Relaxed structures: P63/mmc AlTi4N3(0001) on Pca21 ZrO2(210)

8 cells of AlTi4N3(0001) on 1 of ZrO2(210), with [1-100] along [001]; the film is strained by −1.4% and −4.2% in the plane and +1.9% along its normal. The learned potential PET-MAD placed the film on the substrate, for up to three pairs of terminations. DFT then relaxed up to 6 Å on each side of the interface, with the rest of the substrate held and the rest of the film rigid, and the same atoms of each slab alone.

The interface (8 Al, 24 N, 64 O, 32 Ti and 32 Zr atoms), relaxed in r2SCAN+rVV10:
160
Lattice="5.0854 0 0 0 11.4182 0 0 0 43.2" pbc="T T F"
O 1.183 0.812 6.949
O 0.908 6.383 6.967
Zr 0.156 10.696 7.62
Zr 2.077 5.038 7.784
O 1.365 9.082 7.757
O 0.933 3.413 7.936
O 3.963 8.962 7.935
O 3.45 3.358 8.031
O 3.495 0.03 8.342
Zr 2.285 1.734 8.384
Zr 0.126 7.461 8.489
O 3.485 6.183 8.678
Zr 2.652 9.583 9.362
O 0.963 10.987 9.438
O 0.988 5.552 9.494
Zr 4.877 3.674 9.635
O 1.147 2.076 10.073
O 1.335 8.084 10.188
O 3.71 1.989 10.289
O 3.888 8.02 10.386
O 3.226 4.455 10.698
Zr 2.62 6.39 10.726
Zr 5.037 0.492 11.031
O 3.323 10.703 10.999
O 0.657 3.892 11.725
Zr 2.471 2.771 11.8
Zr 0.025 8.291 12.067
O 0.736 10.186 12.071
O 1.272 6.563 12.379
O 3.814 6.478 12.543
O 1.272 1.2 12.559
O 3.814 1.115 12.723
O 3.252 8.909 13.006
Zr 2.551 10.823 13.032
O 3.252 3.834 13.336
Zr 0.008 4.964 13.32
Zr 2.551 7.206 14.121
O 0.709 8.336 14.105
Zr 0.008 1.347 14.409
O 0.709 3.261 14.435
O 1.272 11.055 14.718
O 1.272 5.692 14.897
O 3.814 10.97 14.881
O 3.814 5.607 15.061
O 3.252 1.983 15.344
Zr 2.551 3.897 15.37
O 3.252 8.326 15.674
Zr 0.008 9.456 15.658
O 0.709 1.41 16.443
Zr 2.551 0.28 16.459
Zr 0.008 5.839 16.747
O 0.709 7.753 16.773
O 1.272 4.129 17.056
O 3.814 4.044 17.219
O 1.272 10.184 17.236
O 3.814 10.099 17.399
O 3.252 6.475 17.682
Zr 2.551 8.389 17.708
O 3.252 1.4 18.012
Zr 0.008 2.53 17.996
Zr 2.551 4.772 18.797
O 0.709 5.902 18.781
O 0.709 0.827 19.111
Zr 0.008 10.331 19.085
O 1.272 8.621 19.394
O 1.272 3.258 19.574
O 3.814 8.536 19.558
O 3.805 3.179 19.757
Zr 2.553 1.446 20.045
O 3.272 10.968 20.02
Zr 5.057 7.004 20.348
O 3.235 5.842 20.397
Zr 2.526 9.264 21.101
O 0.76 10.45 21.097
Zr 0.03 3.352 21.411
O 0.681 5.28 21.462
O 1.306 1.694 21.734
O 3.813 1.637 21.88
O 1.235 7.728 21.897
O 3.784 7.724 22.037
Zr 2.474 6.058 22.408
Zr 0.006 0.13 22.709
O 3.393 4.116 22.684
O 3.398 10.275 22.659
O 0.767 3.382 23.442
Zr 2.55 2.297 23.55
O 0.751 9.733 23.686
Zr 5.027 7.885 23.826
O 1.077 6.178 24.096
O 3.581 6.399 24.11
O 1.289 0.759 24.219
O 3.836 0.845 24.398
Zr 4.723 4.736 24.421
Zr 2.502 10.565 24.509
O 3.094 3.28 25.416
O 3.262 8.817 25.45
Ti 3.931 1.595 26.646
Ti 1.455 3.084 26.848
Ti 1.304 5.952 26.817
Ti 3.918 7.347 26.803
Ti 1.345 0.216 26.904
Ti 1.465 8.781 26.876
Ti 3.932 4.437 26.998
Ti 3.929 10.16 26.976
N 4.773 0.207 28.027
N 2.27 1.632 27.986
N 4.804 3.013 28.008
N 2.199 4.495 28.01
N 2.246 7.32 28.01
N 4.803 8.72 28.021
N 4.796 5.905 28.059
N 2.243 10.203 28.082
Ti 3.113 0.225 29.24
Ti 0.545 1.619 29.236
Ti 0.561 7.334 29.242
Ti 3.099 3.052 29.254
Ti 0.593 4.469 29.265
Ti 3.097 5.9 29.251
Ti 3.11 8.736 29.277
Ti 0.563 10.185 29.277
N 1.413 0.197 30.536
N 3.957 1.626 30.534
N 1.415 3.041 30.539
N 3.955 4.474 30.535
N 1.411 5.901 30.538
N 3.957 7.325 30.537
N 1.412 8.758 30.538
N 3.949 10.185 30.534
Ti 4.803 0.193 31.802
Ti 2.26 1.62 31.802
Ti 4.803 3.048 31.802
Ti 2.26 4.475 31.802
Ti 4.803 5.902 31.802
Ti 2.26 7.33 31.802
Ti 4.803 8.757 31.802
Ti 2.26 10.184 31.802
N 3.12 0.193 33.023
N 0.578 1.62 33.023
N 3.12 3.047 33.023
N 0.578 4.475 33.023
N 3.12 5.902 33.023
N 0.578 7.329 33.023
N 3.12 8.756 33.023
N 0.578 10.184 33.023
Ti 1.435 0.192 34.206
Ti 3.978 1.619 34.206
Ti 1.435 3.046 34.206
Ti 3.978 4.473 34.206
Ti 1.435 5.901 34.206
Ti 3.978 7.328 34.206
Ti 1.435 8.755 34.206
Ti 3.978 10.182 34.206
Al 4.852 0.186 36.451
Al 2.309 1.614 36.451
Al 4.852 3.041 36.451
Al 2.309 4.468 36.451
Al 4.852 5.896 36.451
Al 2.309 7.323 36.451
Al 4.852 8.75 36.451
Al 2.309 10.177 36.451

The strained slab of P63/mmc AlTi4N3(0001) alone (8 Al, 24 N and 32 Ti atoms), relaxed in r2SCAN+rVV10:
64
Lattice="5.0854 0 0 0 11.4182 0 0 0 23.04" pbc="T T F"
Ti 1.27 0.129 6.751
Ti 3.812 1.557 6.751
Ti 1.27 2.984 6.751
Ti 3.812 4.411 6.751
Ti 1.27 5.838 6.751
Ti 3.813 7.266 6.751
Ti 1.27 8.693 6.751
Ti 3.812 10.12 6.751
N 4.665 0.129 7.902
N 2.122 1.557 7.902
N 4.665 2.984 7.902
N 2.122 4.411 7.902
N 4.665 5.838 7.902
N 2.122 7.266 7.902
N 4.665 8.693 7.902
N 2.122 10.12 7.902
Ti 2.981 0.129 9.127
Ti 0.438 1.557 9.127
Ti 2.981 2.984 9.127
Ti 0.438 4.411 9.127
Ti 2.981 5.838 9.127
Ti 0.438 7.266 9.127
Ti 2.981 8.693 9.127
Ti 0.438 10.12 9.127
N 1.288 0.13 10.413
N 3.831 1.557 10.413
N 1.288 2.984 10.413
N 3.831 4.411 10.413
N 1.288 5.838 10.413
N 3.831 7.266 10.413
N 1.288 8.693 10.413
N 3.831 10.12 10.413
Ti 4.68 0.13 11.677
Ti 2.138 1.557 11.677
Ti 4.68 2.984 11.677
Ti 2.138 4.411 11.677
Ti 4.68 5.839 11.677
Ti 2.138 7.266 11.677
Ti 4.68 8.693 11.677
Ti 2.138 10.121 11.677
N 2.998 0.129 12.898
N 0.455 1.557 12.898
N 2.998 2.984 12.898
N 0.455 4.411 12.898
N 2.998 5.838 12.898
N 0.455 7.266 12.898
N 2.998 8.693 12.898
N 0.455 10.12 12.898
Ti 1.313 0.128 14.081
Ti 3.855 1.555 14.081
Ti 1.313 2.983 14.081
Ti 3.855 4.41 14.081
Ti 1.313 5.837 14.081
Ti 3.855 7.264 14.081
Ti 1.313 8.692 14.081
Ti 3.855 10.119 14.081
Al 4.729 0.123 16.326
Al 2.187 1.55 16.326
Al 4.729 2.978 16.326
Al 2.187 4.405 16.326
Al 4.729 5.832 16.326
Al 2.187 7.259 16.326
Al 4.729 8.687 16.326
Al 2.187 10.114 16.326

The interface (8 Al, 24 N, 64 O, 32 Ti and 32 Zr atoms), relaxed in r2SCAN+rVV10:
160
Lattice="5.0854 0 0 0 11.4182 0 0 0 43.2" pbc="T T F"
O 1.183 0.812 6.735
O 0.908 6.383 6.753
Zr 0.156 10.696 7.406
O 1.365 9.082 7.543
Zr 2.077 5.038 7.569
O 0.933 3.413 7.722
O 3.963 8.962 7.72
O 3.45 3.358 7.816
O 3.495 0.03 8.128
Zr 2.285 1.734 8.17
Zr 0.126 7.461 8.275
O 3.485 6.183 8.463
Zr 2.652 9.583 9.148
O 0.963 10.987 9.224
O 0.988 5.552 9.28
Zr 4.877 3.674 9.421
O 1.147 2.076 9.859
O 1.335 8.084 9.973
O 3.71 1.989 10.074
O 3.888 8.02 10.172
O 3.226 4.455 10.483
Zr 2.62 6.39 10.511
Zr 5.037 0.492 10.817
O 3.323 10.703 10.785
O 0.657 3.892 11.51
Zr 2.471 2.771 11.585
Zr 0.025 8.291 11.853
O 0.736 10.186 11.856
O 1.272 6.563 12.165
O 1.272 1.2 12.345
O 3.814 6.478 12.329
O 3.814 1.115 12.509
O 3.252 8.909 12.791
Zr 2.551 10.823 12.818
O 3.252 3.834 13.121
Zr 0.008 4.964 13.105
Zr 2.551 7.206 13.906
O 0.709 8.336 13.891
Zr 0.008 1.347 14.194
O 0.709 3.261 14.22
O 1.272 11.055 14.503
O 1.272 5.692 14.683
O 3.814 10.97 14.667
O 3.814 5.607 14.847
O 3.252 1.983 15.129
Zr 2.551 3.897 15.156
Zr 0.008 9.456 15.443
O 3.252 8.326 15.459
Zr 2.551 0.28 16.245
O 0.709 1.41 16.229
Zr 0.008 5.839 16.532
O 0.709 7.753 16.559
O 1.272 4.129 16.841
O 3.814 4.044 17.005
O 1.272 10.184 17.021
O 3.814 10.099 17.185
O 3.252 6.475 17.468
Zr 2.551 8.389 17.494
O 3.252 1.4 17.797
Zr 0.008 2.53 17.782
Zr 2.551 4.772 18.583
O 0.709 5.902 18.567
O 0.709 0.827 18.897
Zr 0.008 10.331 18.87
O 1.272 8.621 19.18
O 3.814 8.536 19.343
O 1.272 3.258 19.359
O 3.808 3.119 19.599
Zr 2.519 1.45 19.858
O 3.334 10.997 19.892
Zr 5.063 6.979 20.112
O 3.241 5.822 20.178
Zr 2.542 9.242 20.911
O 0.814 10.464 20.867
Zr 0.025 3.371 21.248
O 0.712 5.274 21.209
O 1.264 1.725 21.471
O 1.233 7.74 21.595
O 3.759 7.672 21.823
O 3.815 1.618 21.935
Zr 2.436 6.003 22.242
Zr 0.048 0.056 22.424
O 3.511 4.144 22.471
O 3.42 10.226 22.541
O 0.967 3.566 23.25
O 0.852 9.709 23.423
Zr 2.59 2.327 23.501
Zr 4.879 7.975 23.526
O 1.318 0.758 23.819
O 1.023 6.394 23.782
O 3.568 6.329 23.952
Zr 4.824 4.807 24.31
Zr 2.446 10.463 24.443
O 3.684 0.625 24.792
O 3.53 3.314 25.017
O 3.716 8.919 24.999
Al 3.738 0.554 26.712
Al 3.635 3.367 26.838
Al 3.727 8.925 26.837
Al 1.147 1.88 27.003
Al 1.063 4.735 26.955
Al 3.734 6.134 26.988
Al 1.159 7.587 27.005
Al 1.133 10.404 26.999
Ti 0.262 0.446 29.144
Ti 2.817 1.877 29.094
Ti 2.815 4.731 29.137
Ti 2.826 7.598 29.138
Ti 2.828 10.447 29.12
Ti 0.258 3.311 29.168
Ti 0.28 6.163 29.215
Ti 0.278 9.024 29.175
N 1.962 0.454 30.317
N 4.499 1.876 30.321
N 1.961 3.299 30.323
N 4.498 4.736 30.347
N 1.979 6.167 30.338
N 4.504 7.593 30.348
N 1.97 9.027 30.332
N 4.508 10.448 30.329
Ti 3.648 0.456 31.539
Ti 1.113 1.878 31.543
Ti 3.643 3.306 31.546
Ti 1.107 4.734 31.562
Ti 3.639 6.161 31.556
Ti 1.115 7.595 31.56
Ti 3.645 9.022 31.551
Ti 1.108 10.447 31.553
N 0.256 0.455 32.826
N 2.798 1.882 32.826
N 0.256 3.309 32.826
N 2.798 4.736 32.826
N 0.256 6.164 32.826
N 2.798 7.591 32.826
N 0.256 9.018 32.826
N 2.798 10.446 32.826
Ti 1.938 0.455 34.094
Ti 4.48 1.882 34.094
Ti 1.938 3.31 34.094
Ti 4.48 4.737 34.094
Ti 1.938 6.164 34.094
Ti 4.48 7.591 34.094
Ti 1.938 9.019 34.094
Ti 4.48 10.446 34.094
N 3.624 0.455 35.345
N 1.081 1.882 35.345
N 3.624 3.309 35.345
N 1.081 4.737 35.345
N 3.624 6.164 35.345
N 1.081 7.591 35.345
N 3.624 9.018 35.345
N 1.081 10.446 35.345
Ti 0.225 0.452 36.515
Ti 2.767 1.879 36.515
Ti 0.225 3.307 36.515
Ti 2.767 4.734 36.515
Ti 0.225 6.161 36.515
Ti 2.767 7.588 36.515
Ti 0.225 9.016 36.515
Ti 2.767 10.443 36.515

The strained slab of P63/mmc AlTi4N3(0001) alone (8 Al, 24 N and 32 Ti atoms), relaxed in r2SCAN+rVV10:
64
Lattice="5.0854 0 0 0 11.4182 0 0 0 23.04" pbc="T T F"
Al 3.687 0.451 6.714
Al 1.143 1.878 6.713
Al 3.686 3.305 6.713
Al 1.144 4.733 6.714
Al 3.688 6.159 6.714
Al 1.144 7.586 6.714
Al 3.687 9.014 6.714
Al 1.145 10.441 6.713
Ti 0.27 0.455 8.958
Ti 2.813 1.883 8.958
Ti 0.27 3.31 8.958
Ti 2.812 4.737 8.959
Ti 0.27 6.164 8.959
Ti 2.812 7.592 8.959
Ti 0.27 9.019 8.958
Ti 2.812 10.447 8.959
N 1.956 0.457 10.141
N 4.499 1.884 10.141
N 1.956 3.311 10.141
N 4.499 4.739 10.142
N 1.956 6.166 10.142
N 4.499 7.593 10.142
N 1.956 9.021 10.141
N 4.499 10.448 10.141
Ti 3.641 0.457 11.364
Ti 1.097 1.885 11.364
Ti 3.64 3.312 11.364
Ti 1.099 4.739 11.364
Ti 3.64 6.166 11.364
Ti 1.098 7.594 11.364
Ti 3.641 9.021 11.364
Ti 1.098 10.448 11.364
N 0.245 0.457 12.638
N 2.788 1.884 12.638
N 0.245 3.311 12.638
N 2.788 4.739 12.638
N 0.245 6.166 12.638
N 2.788 7.593 12.638
N 0.245 9.02 12.638
N 2.788 10.448 12.638
Ti 1.927 0.457 13.906
Ti 4.47 1.884 13.906
Ti 1.927 3.312 13.906
Ti 4.47 4.739 13.906
Ti 1.927 6.166 13.906
Ti 4.47 7.593 13.906
Ti 1.927 9.021 13.906
Ti 4.47 10.448 13.906
N 3.613 0.457 15.156
N 1.071 1.884 15.156
N 3.613 3.311 15.156
N 1.071 4.739 15.156
N 3.613 6.166 15.156
N 1.071 7.593 15.156
N 3.613 9.02 15.156
N 1.071 10.448 15.156
Ti 0.214 0.454 16.327
Ti 2.757 1.881 16.327
Ti 0.214 3.309 16.327
Ti 2.757 4.736 16.327
Ti 0.214 6.163 16.327
Ti 2.757 7.59 16.327
Ti 0.214 9.018 16.327
Ti 2.757 10.445 16.327
